Relaxed surfaces of AsTa3S6 (P63/mcm)

Miller indices refer to the conventional cell with roughly a = 5.7 Å, c = 13.4 Å. A slab's termination, or an adsorbate's site, needn't be the most stable one. Unless it was free, the lattice is the bulk crystal's, which may come from another functional.

A (0001) slab (4 As, 24 S and 12 Ta atoms), relaxed in PBEsol with the first 14 atoms held:
40
Lattice="5.6902 0 0 0 9.8558 0 0 0 27.9846" pbc="T T F"
S 3.824 0 12.305
S 0.933 1.616 12.305
S 3.778 3.311 12.305
S 0.979 4.928 12.305
S 3.778 6.544 12.305
S 0.933 8.239 12.305
As 0 0 13.992
As 2.845 4.928 13.992
S 1.867 0 15.68
S 4.757 1.616 15.68
S 1.912 3.311 15.68
S 4.712 4.928 15.68
S 1.912 6.544 15.68
S 4.757 8.239 15.68
As 4.688 8.221 7.963
S 0.947 1.655 9.123
S 0.96 4.916 9.133
S 1.065 8.213 9.123
S 3.721 0.141 9.158
S 3.811 3.296 9.155
S 3.72 6.431 9.165
Ta 1.858 0.017 10.718
Ta 4.784 1.667 10.717
Ta 1.904 3.283 10.694
Ta 4.785 4.909 10.724
Ta 1.862 6.561 10.728
Ta 4.732 8.217 10.702
Ta 3.783 0 17.285
Ta 0.91 1.621 17.268
Ta 3.834 3.275 17.259
Ta 0.962 4.928 17.289
Ta 3.834 6.581 17.26
Ta 0.912 8.233 17.268
S 1.875 0 18.834
S 1.977 3.147 18.825
S 1.978 6.707 18.826
S 4.741 1.62 18.852
S 4.622 4.928 18.86
S 4.742 8.235 18.852
As 1.026 4.925 20.025

A (0001) slab (2 As, 12 S and 6 Ta atoms), relaxed in PBEsol with the first 10 atoms held:
20
Lattice="5.6902 0 0 -2.8451 4.9279 0 0 0 26.2969" pbc="T T F"
S 1.867 0 10.617
S -0.933 1.616 10.617
S 1.912 3.311 10.617
As 0 0 12.305
S 3.824 0 13.992
S 0.933 1.616 13.992
S -1.912 3.311 13.992
Ta 1.897 0 15.576
Ta -0.949 1.643 15.576
Ta 1.897 3.285 15.576
S 1.886 0.001 7.488
S -0.944 1.635 7.488
S 1.901 3.295 7.488
Ta 3.784 0.001 9.026
Ta 0.952 1.651 9.026
Ta -1.893 3.279 9.026
S 0.947 1.638 17.137
S -1.895 3.282 17.127
S 0.953 4.927 17.137
As -1.877 3.252 19.28
